Relaxed structures: F-43m BP(111)A on Pmc21 InGaN2(010) [wurtzite (10-10)]

4 cells of BP(111)A on 2 of InGaN2(010), with [01-1] along [10-1]; the film is strained by +4.4% and −1.7% in the plane and −0.2% along its normal. The learned potential PET-MAD placed the film on the substrate, for up to three pairs of terminations. DFT then relaxed up to 6 Å on each side of the interface, with the rest of the substrate held and the rest of the film rigid, and the same atoms of each slab alone.

The interface (36 B, 16 Ga, 16 In, 32 N and 36 P atoms), relaxed in r2SCAN+rVV10:
136
Lattice="3.3411 5.4497 0 -3.3411 5.4497 0 0 0 60.48" pbc="T T F"
N 0.001 3.218 7.602
N 0.001 8.668 7.602
In -0.001 5.247 7.828
In -0.001 10.697 7.828
Ga -1.669 8.164 8.441
Ga 1.672 8.164 8.441
N -1.672 6.226 8.643
N 1.67 6.226 8.643
N -1.671 3.503 10.294
N 1.67 3.503 10.294
Ga -1.67 5.433 10.466
Ga 1.671 5.433 10.466
N 0 0.567 11.318
N 0 6.016 11.318
In 0 2.741 11.364
In 0 8.19 11.364
In 0 5.449 13.4
In 0 10.898 13.4
N 0 3.278 13.466
N 0 8.728 13.466
Ga -1.671 8.167 14.375
Ga 1.671 8.167 14.375
N -1.671 6.223 14.473
N 1.671 6.223 14.473
N -1.671 3.499 16.151
N 1.671 3.499 16.151
Ga -1.671 5.442 16.25
Ga 1.671 5.442 16.25
N 0 0.553 17.159
In 0 2.724 17.225
N 0 6.003 17.159
In 0 8.173 17.225
In 0 5.449 19.248
In 0 10.898 19.248
N 0 3.278 19.314
N 0 8.728 19.314
Ga -1.671 8.167 20.223
Ga 1.671 8.167 20.223
N -1.671 6.223 20.322
N 1.671 6.223 20.322
N -1.671 3.499 22
N 1.671 3.499 22
Ga -1.671 5.442 22.098
Ga 1.671 5.442 22.098
N 0 0.553 23.007
N 0 6.003 23.007
In 0 2.724 23.073
In 0 8.173 23.073
N -0.017 3.283 25.138
In 0.004 5.454 25.112
In 3.336 5.455 25.112
N 0.016 8.732 25.137
Ga -1.671 8.17 25.992
Ga -1.671 2.735 26.065
N -1.671 6.218 26.222
N 1.67 6.256 26.204
N 1.671 3.57 27.67
N -1.67 3.478 27.871
Ga -1.672 5.418 28.008
Ga 1.669 5.462 27.974
In 0.081 2.749 28.865
In -0.08 8.199 28.866
N 0 0.529 28.961
N -0.003 5.978 28.961
B 0.011 0.348 30.486
B -0.017 5.798 30.486
B 1.666 3.016 30.781
P 0.07 3.979 31.278
P -1.674 6.643 31.325
P 1.668 6.67 31.287
P -0.078 9.428 31.277
B -0.013 3.912 33.238
B 1.667 6.636 33.233
B 0.006 9.362 33.237
B -1.674 6.603 33.267
P 0.001 2.067 33.891
P -1.674 4.783 33.905
P 1.667 4.799 33.895
P -0.008 7.516 33.89
B -0.004 2.051 35.858
B -1.674 4.775 35.858
B 1.667 4.775 35.858
B -0.004 7.5 35.858
P -0.004 0.215 36.505
P -1.674 2.94 36.505
P 1.667 2.94 36.505
P -0.004 5.665 36.505
B -0.004 0.234 38.467
B -1.674 2.959 38.467
B 1.667 2.959 38.467
B -0.004 5.684 38.467
P -0.004 3.848 39.113
P -1.674 6.573 39.113
P 1.667 6.573 39.113
P -0.004 9.298 39.113
B -0.004 3.867 41.075
B -1.674 6.592 41.075
B 1.667 6.592 41.075
B -0.004 9.317 41.075
P -0.004 2.032 41.721
P -1.674 4.757 41.721
P 1.667 4.757 41.721
P -0.004 7.481 41.721
B -0.004 2.051 43.683
B -1.674 4.775 43.683
B 1.667 4.775 43.683
B -0.004 7.5 43.683
P -0.004 0.215 44.33
P -1.674 2.94 44.33
P 1.667 2.94 44.33
P -0.004 5.665 44.33
B -0.004 0.234 46.292
B -1.674 2.959 46.292
B 1.667 2.959 46.292
B -0.004 5.684 46.292
P -0.004 3.848 46.938
P -1.674 6.573 46.938
P 1.667 6.573 46.938
P -0.004 9.298 46.938
B -0.003 3.836 48.933
B -1.693 6.547 48.89
B 1.688 6.548 48.89
B -0.004 9.308 48.89
P -0.002 7.438 49.388
P -0.001 1.992 49.594
P -1.679 4.72 49.591
P 1.673 4.72 49.592
B 0.006 7.404 51.213
B 0 1.89 51.613
B -1.75 4.733 51.609
B 1.751 4.731 51.612
P 0 5.633 52.177
P -1.593 8.278 52.166
P 1.595 8.278 52.163
P 0 0.134 52.379
B -0.003 7.428 52.961

The strained slab of F-43m BP(111)A alone (36 B and 36 P atoms), relaxed in r2SCAN+rVV10:
72
Lattice="3.3411 5.4497 0 -3.3411 5.4497 0 0 0 35.84" pbc="T T F"
B -0.071 0.178 6.999
B 1.663 3.01 7.005
B 0.056 5.628 6.998
P -0.056 3.76 7.085
P 1.663 6.652 7.149
P 0.041 9.209 7.086
P -1.678 6.546 7.243
B -0.012 3.844 9.152
B 1.664 6.604 9.165
B -0.003 9.294 9.153
B -1.678 6.571 9.253
P -0.011 2.018 9.824
P -1.677 4.716 9.816
P 1.663 4.746 9.8
P -0.004 7.468 9.824
B -0.007 2 11.784
B -1.678 4.725 11.784
B 1.663 4.725 11.784
B -0.007 7.45 11.784
P -0.007 0.165 12.43
P -1.678 2.89 12.43
P 1.663 2.89 12.43
P -0.007 5.615 12.43
B -0.007 0.184 14.392
B -1.678 2.909 14.392
B 1.663 2.909 14.392
B -0.007 5.633 14.392
P -0.007 3.798 15.039
P -1.678 6.523 15.039
P 1.663 6.523 15.039
P -0.007 9.248 15.039
B -0.007 3.817 17
B -1.678 6.542 17
B 1.663 6.542 17
B -0.007 9.267 17
P -0.007 1.982 17.647
P -1.678 4.706 17.647
P 1.663 4.706 17.647
P -0.007 7.431 17.647
B -0.007 2 19.609
B -1.678 4.725 19.609
B 1.663 4.725 19.609
B -0.007 7.45 19.609
P -0.007 0.165 20.255
P -1.678 2.89 20.255
P 1.663 2.89 20.255
P -0.007 5.615 20.255
B -0.007 0.184 22.217
B -1.678 2.909 22.217
B 1.663 2.909 22.217
B -0.007 5.633 22.217
P -0.007 3.798 22.864
P -1.678 6.523 22.864
P 1.663 6.523 22.864
P -0.007 9.248 22.864
B -1.697 6.497 24.815
B 1.684 6.497 24.816
B -0.008 9.258 24.816
B -0.007 3.786 24.858
P -0.006 7.388 25.314
P -0.005 1.942 25.519
P -1.683 4.669 25.516
P 1.669 4.669 25.517
B 0.002 7.354 27.139
B -0.004 1.84 27.539
B -1.754 4.683 27.534
B 1.747 4.681 27.537
P -0.004 5.582 28.102
P -1.597 8.228 28.091
P 1.591 8.228 28.089
P -0.004 0.084 28.305
B -0.007 7.378 28.886

The interface (36 B, 16 Ga, 16 In, 32 N and 36 P atoms), relaxed in r2SCAN+rVV10:
136
Lattice="3.3411 5.4497 0 -3.3411 5.4497 0 0 0 60.48" pbc="T T F"
N -1.671 3.511 7.487
N 1.67 3.511 7.487
Ga -1.673 5.277 7.853
Ga 1.668 5.277 7.853
N -0.003 0.595 8.436
In 0.001 2.744 8.435
N -0.003 6.044 8.436
In 0.001 8.194 8.435
N -0.002 3.261 10.598
In -0.003 5.421 10.588
N -0.002 8.711 10.598
In -0.003 10.87 10.588
Ga -1.671 2.728 11.5
Ga 1.67 2.728 11.5
N -1.673 6.23 11.611
N 1.668 6.23 11.611
N -1.671 3.499 13.289
N 1.671 3.499 13.289
Ga -1.671 5.442 13.388
Ga 1.671 5.442 13.388
N 0 0.553 14.297
N 0 6.003 14.297
In 0 2.724 14.363
In 0 8.173 14.363
In 0 5.449 16.387
In 0 10.898 16.387
N 0 3.278 16.452
N 0 8.728 16.452
Ga -1.671 8.167 17.361
Ga 1.671 8.167 17.361
N -1.671 6.223 17.46
N 1.671 6.223 17.46
N -1.671 3.499 19.138
N 1.671 3.499 19.138
Ga -1.671 5.442 19.236
Ga 1.671 5.442 19.236
N 0 0.553 20.146
N 0 6.003 20.146
In 0 2.724 20.211
In 0 8.173 20.211
In 0 5.449 22.235
In 0 10.898 22.235
N 0 3.278 22.301
N 0 8.728 22.301
Ga -1.671 8.167 23.21
Ga 1.671 8.167 23.21
N -1.671 6.223 23.309
N 1.671 6.223 23.309
N -1.673 3.5 24.988
N 1.675 3.5 24.988
Ga -1.668 5.44 25.075
Ga 1.669 5.44 25.075
N 0.001 0.541 25.999
In 0.001 2.704 26.018
N 0.001 5.996 26.001
In 0.001 8.163 26.047
N 0.001 3.277 28.114
In 0.002 5.442 28.08
In 0.002 10.86 28.07
N 0.001 8.701 28.171
Ga -1.617 2.707 29.036
Ga 1.62 2.707 29.037
N -1.678 6.212 29.143
N 1.682 6.212 29.144
B -1.705 5.885 30.646
B 1.709 5.884 30.646
B 0.003 8.572 31.142
P -1.663 3.964 31.19
P 1.668 3.964 31.19
P 0.002 1.247 31.419
P 0.002 6.663 31.442
B 0.002 1.125 33.333
B -1.641 3.839 33.259
B 1.646 3.839 33.259
B 0.003 6.579 33.373
P 0.002 4.727 33.941
P 0.003 10.178 33.92
P -1.676 7.463 33.962
P 1.681 7.464 33.962
B 0.002 4.725 35.913
B -1.668 7.45 35.913
B 1.673 7.45 35.913
B 0.002 10.175 35.913
P 0.002 2.89 36.56
P -1.668 5.615 36.56
P 1.673 5.615 36.56
P 0.002 8.34 36.56
B 0.002 2.909 38.522
B -1.668 5.634 38.522
B 1.673 5.634 38.522
B 0.002 8.358 38.522
P 0.002 1.073 39.168
P -1.668 3.798 39.168
P 1.673 3.798 39.168
P 0.002 6.523 39.168
B 0.002 1.092 41.13
B -1.668 3.817 41.13
B 1.673 3.817 41.13
B 0.002 6.542 41.13
P 0.002 4.707 41.777
P -1.668 7.431 41.777
P 1.673 7.431 41.777
P 0.002 10.156 41.777
B 0.002 4.725 43.738
B -1.668 7.45 43.738
B 1.673 7.45 43.738
B 0.002 10.175 43.738
P 0.002 2.89 44.385
P -1.668 5.615 44.385
P 1.673 5.615 44.385
P 0.002 8.34 44.385
B 0.002 2.909 46.347
B -1.668 5.634 46.347
B 1.673 5.634 46.347
B 0.002 8.358 46.347
P 0.002 1.073 46.993
P -1.668 3.798 46.993
P 1.673 3.798 46.993
P 0.002 6.523 46.993
B 0.024 1.048 48.946
B -1.669 3.808 48.945
B -0.016 6.497 48.945
B 1.673 3.786 48.988
P 1.674 7.388 49.443
P -0.003 4.67 49.646
P -1.666 7.392 49.649
P 0.008 10.119 49.647
B 1.682 7.354 51.268
B -0.074 4.683 51.664
B -1.665 7.29 51.668
B 0.086 10.131 51.667
P -0.069 2.779 52.218
P 1.677 5.583 52.232
P 0.083 8.228 52.221
P -1.665 5.534 52.435
B 1.673 7.378 53.016

The interface (36 B, 16 Ga, 16 In, 32 N and 36 P atoms), relaxed in r2SCAN+rVV10:
136
Lattice="3.3411 5.4497 0 -3.3411 5.4497 0 0 0 60.48" pbc="T T F"
N 0.001 3.218 7.457
N 0.001 8.668 7.457
In -0.001 5.247 7.683
In -0.001 10.697 7.683
Ga -1.669 8.164 8.296
Ga 1.672 8.164 8.296
N -1.672 6.226 8.498
N 1.67 6.226 8.498
N -1.671 3.503 10.149
N 1.67 3.503 10.149
Ga -1.67 5.433 10.321
Ga 1.671 5.433 10.321
N 0 0.567 11.173
In 0 2.741 11.218
N 0 6.016 11.173
In 0 8.19 11.218
N 0 3.278 13.321
In 0 5.449 13.255
N 0 8.728 13.321
In 0 10.898 13.255
Ga -1.671 8.167 14.23
Ga 1.671 8.167 14.23
N -1.671 6.223 14.328
N 1.671 6.223 14.328
N -1.671 3.499 16.006
N 1.671 3.499 16.006
Ga -1.671 5.442 16.105
Ga 1.671 5.442 16.105
N 0 0.553 17.014
N 0 6.003 17.014
In 0 2.724 17.08
In 0 8.173 17.08
In 0 5.449 19.103
In 0 10.898 19.103
N 0 3.278 19.169
N 0 8.728 19.169
Ga -1.671 8.167 20.078
Ga 1.671 8.167 20.078
N -1.671 6.223 20.177
N 1.671 6.223 20.177
N -1.671 3.499 21.855
N 1.671 3.499 21.855
Ga -1.671 5.442 21.953
Ga 1.671 5.442 21.953
N 0 0.553 22.862
In 0 2.724 22.928
N 0 6.003 22.862
In 0 8.173 22.928
In -3.34 5.446 24.927
In 0.002 5.423 24.937
N 0.002 3.259 25.035
N 0.002 8.727 25.026
N -1.661 6.217 25.984
N 1.665 6.217 25.984
Ga -1.658 8.159 25.952
Ga 1.662 8.159 25.952
N -1.679 3.484 27.736
N 1.684 3.484 27.736
Ga -1.77 5.438 27.733
Ga 1.774 5.438 27.733
N 0.002 6.002 28.599
N 0.002 0.546 28.68
In 0.002 2.665 28.852
In 0.002 8.383 28.989
P 0.002 5.249 30.036
B 0.003 8.277 31.312
B -1.494 5.466 31.434
B 1.5 5.463 31.433
B 0.003 2.775 31.539
P 0.004 10.098 31.892
P -1.611 7.345 31.978
P 1.617 7.343 31.975
P 0.003 4.529 32.329
B 0.003 10.1 33.943
B -1.662 7.347 33.996
B 1.667 7.348 33.992
B 0.003 4.594 34.198
P 0.002 1.018 34.642
P -1.698 3.727 34.683
P 1.704 3.727 34.683
P 0.004 6.466 34.685
B 0.004 1.015 36.64
B -1.666 3.74 36.64
B 1.675 3.74 36.64
B 0.004 6.465 36.64
P 0.004 2.85 37.287
P -1.666 5.575 37.287
P 1.675 5.575 37.287
P 0.004 8.3 37.287
B 0.004 2.832 39.249
B -1.666 5.556 39.249
B 1.675 5.556 39.249
B 0.004 8.281 39.249
P 0.004 4.667 39.895
P -1.666 7.392 39.895
P 1.675 7.392 39.895
P 0.004 10.117 39.895
B 0.004 4.648 41.857
B -1.666 7.373 41.857
B 1.675 7.373 41.857
B 0.004 10.098 41.857
P 0.004 1.034 42.504
P -1.666 3.759 42.504
P 1.675 3.759 42.504
P 0.004 6.484 42.504
B 0.004 1.015 44.465
B -1.666 3.74 44.465
B 1.675 3.74 44.465
B 0.004 6.465 44.465
P 0.004 2.85 45.112
P -1.666 5.575 45.112
P 1.675 5.575 45.112
P 0.004 8.3 45.112
B 0.004 2.832 47.074
B -1.666 5.556 47.074
B 1.675 5.556 47.074
B 0.004 8.281 47.074
P 0.004 4.667 47.72
P -1.666 7.392 47.72
P 1.675 7.392 47.72
P 0.004 10.117 47.72
B 0.005 4.689 49.693
B -1.658 7.402 49.689
B 1.668 7.403 49.689
B 0.005 10.137 49.664
P 0.006 1.087 50.329
P -1.662 3.797 50.327
P 1.672 3.795 50.327
P 0.005 6.524 50.321
B 0.006 0.683 52.218
B -2.071 4.037 52.199
B 2.085 4.041 52.197
B 0.005 6.544 52.243
P -1.636 5.679 53.046
P 1.648 5.681 53.049
P 0.006 8.34 53.045

The strained slab of F-43m BP(111)A alone (36 B and 36 P atoms), relaxed in r2SCAN+rVV10:
72
Lattice="3.3411 5.4497 0 -3.3411 5.4497 0 0 0 38.4" pbc="T T F"
P 0.009 4.563 7.659
B 0.009 2.942 9.064
B -1.463 5.379 9.079
B 1.481 5.379 9.079
B 0.009 8.199 9.375
P 0.009 10.064 9.549
P -1.667 7.299 9.556
P 1.685 7.299 9.556
P 0.009 4.58 10.057
B -1.658 7.321 11.637
B 1.678 7.32 11.637
B 0.01 10.052 11.641
B 0.01 4.59 11.906
P 0.01 0.99 12.288
P -1.68 3.699 12.348
P 1.7 3.7 12.348
P 0.01 6.452 12.352
B 0.011 0.997 14.305
B -1.659 3.722 14.305
B 1.682 3.722 14.305
B 0.011 6.447 14.305
P 0.011 2.832 14.952
P -1.659 5.557 14.952
P 1.682 5.557 14.952
P 0.011 8.282 14.952
B 0.011 2.814 16.913
B -1.659 5.538 16.913
B 1.682 5.538 16.913
B 0.011 8.263 16.913
P 0.011 4.649 17.56
P -1.659 7.374 17.56
P 1.682 7.374 17.56
P 0.011 10.099 17.56
B 0.011 4.63 19.522
B -1.659 7.355 19.522
B 1.682 7.355 19.522
B 0.011 10.08 19.522
P 0.011 1.016 20.168
P -1.659 3.741 20.168
P 1.682 3.741 20.168
P 0.011 6.465 20.168
B 0.011 0.997 22.13
B -1.659 3.722 22.13
B 1.682 3.722 22.13
B 0.011 6.447 22.13
P 0.011 2.832 22.777
P -1.659 5.557 22.777
P 1.682 5.557 22.777
P 0.011 8.282 22.777
B 0.011 2.814 24.739
B -1.659 5.538 24.739
B 1.682 5.538 24.739
B 0.011 8.263 24.739
P 0.011 4.649 25.385
P -1.659 7.374 25.385
P 1.682 7.374 25.385
P 0.011 10.099 25.385
B 0.012 10.119 27.328
B 0.012 4.671 27.358
B -1.65 7.384 27.353
B 1.675 7.385 27.353
P 0.013 1.069 27.993
P -1.655 3.779 27.992
P 1.679 3.777 27.991
P 0.012 6.506 27.985
B 0.013 0.665 29.883
B -2.064 4.019 29.864
B 2.092 4.023 29.862
B 0.012 6.526 29.907
P -1.629 5.661 30.711
P 1.655 5.663 30.714
P 0.013 8.322 30.71
